Relaxed crystal structures

Cu4Mn5F18 (C2), relaxed in r2SCAN:
{"group": "C2", "cell": {"a": 16.15, "b": 8.741, "c": 4.636, "beta": 93.29}, "sites": [["Cu", "2a", 0, 0, 0], ["Cu", "2a", 0, 0.3479, 0], ["Cu", "4c", 0.1776, 0.8161, -0.0014], ["Mn", "2b", 0, 0.6894, 0.5], ["Mn", "4c", 0.1555, 0.1407, 0.5019], ["Mn", "4c", 0.1652, 0.4917, 0.491], ["F", "4c", 0.0487, 0.1677, 0.2265], ["F", "4c", 0.0503, 0.8461, 0.2426], ["F", "4c", 0.8762, 0.9774, 0.2226], ["F", "4c", 0.1105, 0.3236, 0.7238], ["F", "4c", 0.1169, 0.6673, 0.7361], ["F", "4c", 0.7797, 0.9768, 0.7285], ["F", "4c", 0.0492, 0.507, 0.2545], ["F", "4c", 0.2234, 0.6552, 0.2483], ["F", "4c", 0.7087, 0.8098, 0.2625]]}

Cu4Mn5F18 (P1), relaxed in r2SCAN:
{"group": "P1", "cell": {"a": 9.16, "b": 8.911, "c": 4.574, "alpha": 90.55, "beta": 91.02, "gamma": 119.57}, "sites": [["Cu", "1a", 0, 0, 0], ["Cu", "1a", 0.999, 0.3497, 1.0034], ["Cu", "1a", 0.3555, 0.9992, 1.0029], ["Cu", "1a", 0.6426, 0.6467, -0.0054], ["Mn", "1a", -0.0019, 0.6944, 0.4951], ["Mn", "1a", 0.3075, 0.3028, 0.5158], ["Mn", "1a", 0.6941, 0.9973, 0.4985], ["Mn", "1a", 0.3267, 0.663, 0.4944], ["Mn", "1a", 0.6691, 0.336, 0.4972], ["F", "1a", 0.0989, 0.1955, 0.2555], ["F", "1a", 0.9029, 0.1212, 0.7839], ["F", "1a", 0.1001, 0.8903, 0.2253], ["F", "1a", 0.8959, 0.8056, 0.7423], ["F", "1a", 0.7483, 0.8594, 0.2204], ["F", "1a", 0.2522, 0.1052, 0.7776], ["F", "1a", 0.1958, 0.4349, 0.7467], ["F", "1a", 0.8038, 0.2365, 0.2635], ["F", "1a", 0.2344, 0.7922, 0.7367], ["F", "1a", 0.7587, 0.5591, 0.2513], ["F", "1a", 0.5539, 0.7612, 0.7306], ["F", "1a", 0.444, 0.205, 0.2685], ["F", "1a", 0.0986, 0.5625, 0.2523], ["F", "1a", 0.8888, 0.4761, 0.7333], ["F", "1a", 0.4517, 0.8911, 0.251], ["F", "1a", 0.5443, 0.4398, 0.7476], ["F", "1a", 0.4057, 0.52, 0.2677], ["F", "1a", 0.5906, 0.1152, 0.7338]]}

CuMn2F6 (C2), relaxed in r2SCAN:
{"group": "C2", "cell": {"a": 15.846, "b": 8.792, "c": 4.75, "beta": 89.19}, "sites": [["Cu", "2a", 0, 0, 0], ["Cu", "4c", 0.1677, 0.4968, 0.4976], ["Mn", "2a", 0, 0.3614, 0], ["Mn", "4c", 0.1786, 0.815, -0.0045], ["Mn", "2b", 0, 0.6927, 0.5], ["Mn", "4c", 0.1532, 0.1466, 0.4906], ["F", "4c", 0.0491, 0.169, 0.2159], ["F", "4c", 0.0559, 0.8427, 0.222], ["F", "4c", 0.8835, 0.9774, 0.2465], ["F", "4c", 0.1079, 0.3407, 0.7188], ["F", "4c", 0.1182, 0.6611, 0.7235], ["F", "4c", 0.782, 0.9913, 0.7568], ["F", "4c", 0.0508, 0.5215, 0.2518], ["F", "4c", 0.2253, 0.6538, 0.2728], ["F", "4c", 0.7138, 0.8313, 0.267]]}

CuMn2F6 (C2), relaxed in r2SCAN:
{"group": "C2", "cell": {"a": 16.1, "b": 8.84, "c": 4.633, "beta": 92.88}, "sites": [["Mn", "2a", 0, 0, 0], ["Cu", "2a", 0, 0.3545, 0], ["Cu", "4c", 0.1771, 0.8222, 0.0004], ["Mn", "2b", 0, 0.6866, 0.5], ["Mn", "4c", 0.1558, 0.1506, 0.5057], ["Mn", "4c", 0.1667, 0.4987, 0.4924], ["F", "4c", 0.0496, 0.1844, 0.2354], ["F", "4c", 0.056, 0.839, 0.2548], ["F", "4c", 0.8828, 0.9867, 0.2148], ["F", "4c", 0.1134, 0.3332, 0.731], ["F", "4c", 0.119, 0.6724, 0.7399], ["F", "4c", 0.7826, 0.9841, 0.7284], ["F", "4c", 0.0496, 0.5106, 0.255], ["F", "4c", 0.2248, 0.6609, 0.2471], ["F", "4c", 0.7116, 0.8191, 0.2669]]}

Cu3Mn4F14 (P3), relaxed in r2SCAN:
{"group": "P3", "cell": {"a": 8.08, "c": 4.53}, "sites": [["Mn", "1a", 0, 0, 0], ["Mn", "3d", 0.3069, 0.8792, -0.0021], ["Cu", "3d", 0.4153, 0.2862, 0.4971], ["F", "3d", 0.2522, 0.0699, 0.2406], ["F", "3d", 0.1793, 0.238, 0.7499], ["F", "3d", 0.357, 0.4675, 0.2294], ["F", "3d", 0.4955, 0.0823, 0.727], ["F", "1c", "2/3", "1/3", 0.3092], ["F", "1b", "1/3", "2/3", 0.7727]]}

Cu4Mn5F18 (P21/c), relaxed in r2SCAN:
{"group": "P2_1/c", "cell": {"a": 29.506, "b": 4.761, "c": 5.884, "beta": 126.7}, "sites": [["Mn", "2a", 0, 0, 0], ["Cu", "4e", 0.1104, 0.0001, -0.0052], ["Mn", "4e", 0.2208, -0.0001, -0.0103], ["Cu", "4e", 0.3311, -0.0004, -0.015], ["Mn", "4e", 0.4414, 0.0002, -0.0204], ["F", "4e", 0.0364, 0.3103, 0.3157], ["F", "4e", 0.1467, 0.2855, 0.2735], ["F", "4e", 0.2571, 0.3102, 0.3052], ["F", "4e", 0.3674, 0.2824, 0.2658], ["F", "4e", 0.4794, 0.2997, 0.3056], ["F", "4e", 0.5943, 0.3095, 0.3335], ["F", "4e", 0.7049, 0.2852, 0.2944], ["F", "4e", 0.8156, 0.3104, 0.326], ["F", "4e", 0.9259, 0.2854, 0.2839]]}

Cu4Mn5F18 (C2), relaxed in r2SCAN:
{"group": "C2", "cell": {"a": 15.971, "b": 8.665, "c": 4.739, "beta": 90.56}, "sites": [["Cu", "2a", 0, 0, 0], ["Cu", "4c", 0.1673, 0.4916, 0.4891], ["Cu", "2a", 0, 0.3521, 0], ["Mn", "4c", 0.1769, 0.812, 0.9928], ["Mn", "2b", 0, 0.6816, 0.5], ["Mn", "4c", 0.1541, 0.1442, 0.4868], ["F", "4c", 0.0498, 0.1726, 0.2133], ["F", "4c", 0.0547, 0.8377, 0.2241], ["F", "4c", 0.8859, 0.9778, 0.2455], ["F", "4c", 0.1156, 0.3338, 0.7093], ["F", "4c", 0.1177, 0.6574, 0.7167], ["F", "4c", 0.7837, 0.9886, 0.7539], ["F", "4c", 0.0457, 0.5083, 0.2438], ["F", "4c", 0.2234, 0.6479, 0.2714], ["F", "4c", 0.7169, 0.8268, 0.2606]]}

Cu5Mn4F18 (C2), relaxed in r2SCAN:
{"group": "C2", "cell": {"a": 16.055, "b": 8.601, "c": 4.692, "beta": 93.47}, "sites": [["Mn", "2a", 0, 0, 0], ["Mn", "2a", 0, 0.638, 0], ["Mn", "4c", 0.1765, 0.1821, 0.9962], ["Cu", "2b", 0, 0.3186, 0.5], ["Cu", "4c", 0.1686, 0.5013, 0.503], ["Cu", "4c", 0.1548, 0.8467, 0.5078], ["F", "4c", 0.0483, 0.4798, 0.7415], ["F", "4c", 0.0489, 0.8201, 0.7746], ["F", "4c", 0.0548, 0.1684, 0.7563], ["F", "4c", 0.1146, 0.0089, 0.2308], ["F", "4c", 0.1118, 0.6688, 0.2831], ["F", "4c", 0.1255, 0.3415, 0.2543], ["F", "4c", 0.2076, 1.0056, 0.7343], ["F", "4c", 0.2145, 0.6707, 0.7375], ["F", "4c", 0.2232, 0.3456, 0.7395]]}

Cu5Mn4F18 (C2), relaxed in r2SCAN:
{"group": "C2", "cell": {"a": 15.295, "b": 9.104, "c": 4.602, "beta": 91.37}, "sites": [["Cu", "2a", 0, 0, 0], ["Cu", "4c", 0.1599, 0.458, 0.9993], ["Cu", "4c", 0.1633, 0.7994, 0.0015], ["Mn", "2b", 0, 0.3101, 0.5], ["Mn", "2b", 0, 0.6639, 0.5], ["Mn", "4c", 0.1792, 0.1214, 0.5009], ["F", "4c", 0.0548, 0.4796, 0.7428], ["F", "4c", 0.0598, 0.8201, 0.762], ["F", "4c", 0.0646, 0.1486, 0.7308], ["F", "4c", 0.103, 0.9946, 0.2358], ["F", "4c", 0.104, 0.6558, 0.2352], ["F", "4c", 0.1145, 0.3109, 0.2588], ["F", "4c", 0.2166, 0.5985, 0.7541], ["F", "4c", 0.2256, 0.9481, 0.7747], ["F", "4c", 0.2336, 0.2774, 0.7606]]}

Cu5Mn4F18 (P21/c), relaxed in r2SCAN:
{"group": "P2_1/c", "cell": {"a": 29.514, "b": 4.721, "c": 5.896, "beta": 127.4}, "sites": [["Cu", "2a", 0, 0, 0], ["Mn", "4e", 0.1118, 0.0001, 0.0054], ["Cu", "4e", 0.2236, -0.0004, 0.0111], ["Mn", "4e", 0.3353, 0.0014, 0.0155], ["Cu", "4e", 0.4476, -0.0009, 0.0243], ["F", "4e", 0.037, 0.2832, 0.2853], ["F", "4e", 0.149, 0.3081, 0.3271], ["F", "4e", 0.2605, 0.2839, 0.2955], ["F", "4e", 0.3722, 0.3115, 0.3353], ["F", "4e", 0.4808, 0.2975, 0.2984], ["F", "4e", 0.5909, 0.2862, 0.2586], ["F", "4e", 0.7019, 0.3082, 0.3054], ["F", "4e", 0.8135, 0.2837, 0.2741], ["F", "4e", 0.9254, 0.3077, 0.3164]]}

Cu5Mn4F18 (C2), relaxed in r2SCAN:
{"group": "C2", "cell": {"a": 15.527, "b": 8.942, "c": 4.612, "beta": 90.86}, "sites": [["Mn", "2a", 0, 0.005, 0], ["Cu", "4c", 0.1603, 0.4535, 0.9948], ["Cu", "4c", 0.163, 0.7979, -0.0034], ["Cu", "2b", 0, 0.3116, 0.5], ["Mn", "2b", 0, 0.6586, 0.5], ["Mn", "4c", 0.1805, 0.1267, 0.4985], ["F", "4c", 0.0518, 0.4705, 0.7278], ["F", "4c", 0.0577, 0.8201, 0.7643], ["F", "4c", 0.059, 0.1585, 0.7239], ["F", "4c", 0.1074, 0.9879, 0.2497], ["F", "4c", 0.1047, 0.6464, 0.2235], ["F", "4c", 0.1253, 0.3022, 0.2536], ["F", "4c", 0.2124, 0.5971, 0.7474], ["F", "4c", 0.2192, 0.9537, 0.7738], ["F", "4c", 0.2337, 0.2794, 0.77]]}
